Relaxed point defects in MgAl2Te4 (I-4)

Each is one defect in a periodic cell, named by the atoms that it adds and removes. Nearby atoms may have rearranged, and its site needn't be the most stable one. Unless it was free, the lattice is the bulk crystal's, which may come from another functional.

Al in place of one Mg atom (Al33Mg15Te64, charge +1), relaxed in r2SCAN+rVV10:
112
Lattice="0 -12.3882 -11.7557 -12.3882 0 -11.7557 12.3882 0 -11.7557" pbc="T T T"
Te -1.546 -10.987 -30.958
Mg -3.115 -9.292 -29.369
Mg 3.104 -9.293 -29.359
Te -4.785 -10.865 -27.775
Te 1.417 -10.849 -27.771
Te -1.414 -7.733 -27.792
Al 3.097 -12.386 -26.446
Al 3.092 -6.194 -26.448
Te -7.767 -10.727 -25.118
Te -1.577 -10.72 -25.108
Te 4.623 -10.71 -25.113
Te -4.619 -7.856 -25.103
Te 1.577 -7.862 -25.099
Te -1.553 -4.527 -25.124
Mg 6.181 -12.382 -23.517
Al -3.095 -9.289 -23.513
Al 3.1 -9.294 -23.506
Al 9.297 -9.305 -23.454
Mg -6.196 -6.196 -23.498
Mg -0.007 -6.207 -23.506
Al 3.091 -3.084 -23.454
Te -10.801 -10.888 -21.981
Te -1.592 -1.499 -21.98
Te -4.525 -10.819 -21.923
Te 1.673 -10.819 -21.915
Te 7.864 -10.841 -21.898
Te -7.911 -7.799 -21.922
Te -1.685 -7.757 -21.909
Te 4.528 -7.763 -21.916
Te -4.482 -4.591 -21.922
Te 1.667 -4.629 -21.904
Al -6.198 -9.296 -20.585
Al -0.003 -9.289 -20.585
Al 6.187 -9.295 -20.564
Al 6.198 -3.095 -20.563
Al 12.337 -9.313 -20.545
Al 0.048 -3.077 -20.547
Te -7.708 -4.78 -19.25
Te -7.712 -10.951 -19.212
Te -1.531 -10.965 -19.249
Te 4.661 -10.973 -19.228
Te -10.864 -7.664 -19.241
Te -4.683 -7.611 -19.249
Te 1.516 -7.611 -19.242
Te 7.715 -7.627 -19.226
Te 4.672 -4.766 -19.226
Te -1.522 -4.728 -19.24
Te -4.676 -1.439 -19.214
Te 1.543 -1.406 -19.201
Mg -3.099 -9.283 -17.666
Al 6.185 -12.386 -17.622
Mg 3.098 -9.275 -17.65
Al -6.195 -6.195 -17.633
Al 0.003 -6.184 -17.641
Al 6.195 -6.195 -17.629
Al 12.386 -6.206 -17.642
Mg -3.107 -3.098 -17.604
Mg 3.115 -3.1 -17.613
Al -0.001 -0.001 -17.596
Al 6.204 -0.004 -17.622
Te 1.399 -10.84 -16.06
Te -1.438 -7.719 -16.055
Te -10.954 -4.67 -16.054
Te -4.736 -10.855 -16.026
Te -7.607 -7.715 -16.021
Te 4.767 -7.723 -16.037
Te -4.784 -4.674 -16.019
Te 1.41 -4.655 -16.034
Te 7.618 -4.664 -16.036
Te -7.657 -1.531 -16.028
Te -1.422 -1.539 -16.018
Te 4.782 -1.523 -16.022
Al 3.076 -12.343 -14.727
Al -3.094 -6.196 -14.692
Al 3.093 -6.19 -14.71
Al 9.293 -6.199 -14.709
Al -3.1 -0.004 -14.69
Te 1.553 -7.864 -13.368
Te -4.624 -1.681 -13.356
Te 1.576 -1.672 -13.352
Te 7.768 -1.663 -13.361
Te -1.51 -10.803 -13.282
Te -4.584 -7.905 -13.345
Te -7.806 -4.488 -13.343
Te -1.578 -4.53 -13.342
Te 4.618 -4.535 -13.348
Te -10.881 -1.591 -13.284
Al 3.081 -9.301 -11.808
Mg -6.194 -6.196 -11.767
Al 3.095 -3.1 -11.757
Al 9.306 -3.091 -11.806
Mg -6.183 -0.008 -11.76
Mg 0 -0.001 -11.756
Mg 0.006 -6.184 -11.749
Al -3.1 -3.096 -11.749
Te -4.532 -4.624 -10.162
Te 1.683 -4.63 -10.154
Te -1.676 -1.569 -10.157
Te 4.522 -1.569 -10.166
Te -1.67 -7.76 -10.144
Te -7.868 -1.547 -10.139
Al 0.002 -3.099 -8.829
Al 6.195 -3.093 -8.828
Te -1.516 -4.78 -7.487
Te -4.662 -1.418 -7.473
Te 1.531 -1.425 -7.492
Mg -3.098 -3.115 -5.895
Mg 3.098 -3.108 -5.91
Al 0 -0.001 -5.91
Te -1.4 -1.551 -4.306
Al -3.079 -0.047 -2.975
Al 0 -0.002 -0.001

One Mg vacancy (Al32Mg15Te64, charge -2), relaxed in r2SCAN+rVV10:
111
Lattice="0 -12.3882 -11.7557 -12.3882 0 -11.7557 12.3882 0 -11.7557" pbc="T T T"
Te -1.509 -10.947 -31.006
Mg -3.076 -9.303 -29.411
Te -4.765 -10.856 -27.804
Te 1.43 -10.871 -27.811
Te -1.444 -7.706 -27.798
Al 3.101 -12.386 -26.462
Al -3.098 -6.179 -26.431
Te -7.782 -10.711 -25.107
Te -1.582 -10.722 -25.103
Te 4.62 -10.729 -25.093
Te -4.627 -7.866 -25.105
Te 1.569 -7.861 -25.115
Te -1.602 -4.515 -25.086
Mg -6.233 -12.378 -23.509
Al -3.108 -9.292 -23.505
Al 3.097 -9.279 -23.517
Mg -6.195 -6.196 -23.489
Mg 0.009 -6.156 -23.518
Al -9.329 -9.365 -23.434
Al -3.059 -3.025 -23.434
Te -10.833 -10.9 -22.047
Te -1.559 -1.488 -22.045
Te -4.525 -10.824 -21.911
Te 1.67 -10.812 -21.922
Te 7.88 -10.798 -21.943
Te -7.859 -7.767 -21.91
Te -1.665 -7.762 -21.93
Te 4.52 -7.754 -21.921
Te -4.532 -4.621 -21.912
Te 1.678 -4.613 -21.919
Al -12.324 -9.335 -20.664
Al -0.064 -3.053 -20.666
Al -6.208 -9.296 -20.57
Al -0.001 -9.285 -20.571
Al 6.212 -9.294 -20.607
Al -6.181 -3.093 -20.57
Te -7.73 -10.985 -19.246
Te -1.508 -10.953 -19.213
Te 4.69 -10.944 -19.23
Te -10.875 -7.619 -19.236
Te -4.673 -7.644 -19.209
Te 1.527 -7.627 -19.222
Te 7.716 -7.623 -19.231
Te -1.512 -4.77 -19.238
Te 4.671 -4.766 -19.232
Te -7.714 -4.747 -19.21
Te -4.656 -1.405 -19.247
Te 1.508 -1.442 -19.25
Mg -9.301 -9.292 -17.67
Mg -3.087 -3.097 -17.67
Mg 3.073 -3.087 -17.656
Al 0 0.001 -17.677
Al -6.189 -12.376 -17.629
Mg -3.093 -9.304 -17.594
Mg 3.088 -9.314 -17.619
Al -12.374 -6.195 -17.633
Al -6.193 -6.194 -17.629
Al -0.013 -6.193 -17.634
Al 6.194 -6.194 -17.638
Mg -9.294 -3.087 -17.595
Al -6.198 -0.014 -17.63
Te -7.638 -7.72 -16.051
Te -1.432 -1.515 -16.057
Te 4.761 -1.531 -16.051
Te -4.769 -10.873 -16.025
Te 1.436 -10.868 -16.021
Te -1.396 -7.741 -16.017
Te 4.769 -7.72 -16.045
Te -4.751 -4.666 -16.048
Te 1.441 -4.682 -16.04
Te 7.616 -4.667 -16.043
Te -10.993 -4.645 -16.014
Te -7.622 -1.515 -16.028
Al -9.298 -6.177 -14.704
Al -3.091 -6.211 -14.704
Al 3.096 -6.209 -14.675
Al -3.103 -0.001 -14.706
Al -3.047 -12.331 -14.61
Al -9.341 -0.058 -14.609
Te -4.609 -7.861 -13.353
Te -7.779 -4.53 -13.351
Te -1.568 -4.529 -13.358
Te 7.785 -1.678 -13.351
Te 1.603 -7.875 -13.329
Te 4.629 -4.524 -13.349
Te -4.619 -1.66 -13.336
Te 1.582 -1.668 -13.348
Te -1.482 -10.852 -13.218
Te -10.905 -1.535 -13.215
Al -3.013 -9.338 -11.832
Mg -6.194 -6.195 -11.785
Mg -0.009 -6.233 -11.76
Al -9.375 -3.051 -11.831
Al -3.095 -3.109 -11.76
Al 3.11 -3.097 -11.75
Mg 0 -0.001 -11.757
Mg 6.234 -0.012 -11.755
Te -1.679 -7.776 -10.161
Te -4.522 -4.634 -10.167
Te 1.663 -4.624 -10.176
Te -7.882 -1.589 -10.184
Te -1.673 -1.574 -10.163
Te 4.524 -1.563 -10.153
Al -6.213 -3.094 -8.851
Al 0.001 -3.102 -8.815
Te -1.524 -4.762 -7.465
Te -4.689 -1.446 -7.474
Te 1.511 -1.436 -7.457
Mg -3.088 -3.076 -5.864
Al 0.002 0 -5.834
Te -1.436 -1.519 -4.268

Mg in place of one Al atom (Al31Mg17Te64, charge -1), relaxed in r2SCAN+rVV10:
112
Lattice="0 -12.3882 -11.7557 -12.3882 0 -11.7557 12.3882 0 -11.7557" pbc="T T T"
Te -1.61 -11.054 -30.944
Al 6.189 -12.382 -29.383
Mg -3.071 -9.337 -29.385
Te -4.778 -10.871 -27.771
Te 1.41 -10.864 -27.801
Te -1.413 -7.715 -27.805
Al 3.078 -12.378 -26.469
Al -3.08 -6.203 -26.468
Te -7.733 -10.717 -25.159
Te -1.58 -10.726 -25.111
Te 4.607 -10.723 -25.108
Te -4.607 -7.859 -25.107
Te 1.581 -7.856 -25.112
Te -1.575 -4.528 -25.107
Mg -12.342 -12.36 -23.514
Mg -6.218 -12.384 -23.507
Mg 6.199 -12.38 -23.516
Al -9.288 -9.359 -23.522
Al -3.101 -9.302 -23.511
Al 3.102 -9.278 -23.512
Mg 0.008 -6.189 -23.515
Te -10.62 -10.905 -21.956
Te -4.529 -10.822 -21.91
Te 1.669 -10.812 -21.927
Te 7.864 -10.794 -21.948
Te -7.867 -7.784 -21.944
Te -1.67 -7.767 -21.923
Te 4.526 -7.757 -21.908
Te -4.526 -4.619 -21.928
Te 1.672 -4.617 -21.912
Te -1.662 -1.562 -21.936
Al -6.209 -9.291 -20.575
Al 0 -9.291 -20.575
Al 6.208 -9.29 -20.576
Al -6.194 -3.096 -20.569
Al -0.002 -3.083 -20.575
Te -7.722 -4.776 -19.25
Te -4.665 -1.416 -19.252
Te -1.516 -10.958 -19.219
Te 4.68 -10.96 -19.232
Te -7.723 -10.945 -19.202
Te -4.678 -7.622 -19.232
Te 1.518 -7.625 -19.219
Te 7.724 -7.634 -19.206
Te -10.774 -7.524 -19.186
Te -1.526 -4.763 -19.235
Te 4.679 -4.761 -19.217
Te 1.496 -1.429 -19.197
Mg -3.102 -9.284 -17.629
Mg 3.103 -9.298 -17.63
Mg -9.318 -9.243 -17.625
Al -12.316 -6.191 -17.616
Al -6.204 -6.191 -17.637
Al -0.01 -6.189 -17.629
Al 6.202 -6.198 -17.628
Mg -9.296 -3.119 -17.637
Mg -3.093 -3.074 -17.639
Mg 3.089 -3.091 -17.632
Al -6.182 0 -17.636
Al -0.071 0.001 -17.619
Te -4.779 -4.644 -16.061
Te -7.612 -1.544 -16.063
Te -4.767 -10.861 -16.033
Te 1.43 -10.863 -16.031
Te -7.61 -7.706 -16.017
Te -1.431 -7.716 -16.033
Te 4.766 -7.718 -16.038
Te 1.427 -4.674 -16.035
Te 7.62 -4.667 -16.028
Te -10.965 -4.626 -15.979
Te -1.425 -1.563 -15.986
Te 4.765 -1.523 -16.032
Al -3.087 -12.371 -14.682
Al -9.278 -6.168 -14.686
Al -3.12 -6.181 -14.708
Al 3.088 -6.209 -14.683
Al -9.269 -0.01 -14.706
Al -3.11 -0.023 -14.687
Te -4.653 -7.863 -13.403
Te -1.588 -4.517 -13.371
Te 4.617 -4.526 -13.357
Te -10.798 -1.675 -13.368
Te 1.575 -1.666 -13.352
Te 7.772 -1.668 -13.358
Te -1.58 -10.707 -13.339
Te 1.583 -7.875 -13.341
Te -7.746 -4.514 -13.324
Te -4.639 -1.679 -13.326
Al -3.096 -9.219 -11.765
Mg -0.046 -6.221 -11.762
Mg 6.188 -6.202 -11.759
Al 3.091 -3.102 -11.759
Al 9.298 -3.091 -11.759
Mg -0.008 -0.005 -11.759
Mg -6.17 -6.197 -11.749
Al -9.287 -3.084 -11.747
Al -3.099 -3.109 -11.749
Te -1.767 -7.671 -10.198
Te 1.659 -4.629 -10.184
Te -1.673 -1.574 -10.154
Te 4.525 -1.574 -10.17
Te -4.509 -4.631 -10.136
Te -7.879 -1.559 -10.133
Mg 0.003 -9.287 -8.818
Al -6.193 -3.095 -8.827
Al 0.001 -3.11 -8.819
Te -4.676 -1.431 -7.46
Te 1.528 -1.432 -7.479
Te -1.496 -4.765 -7.439
Mg -3.089 -3.102 -5.874
Al 0.013 -0.003 -5.873
Te -1.428 -1.515 -4.281
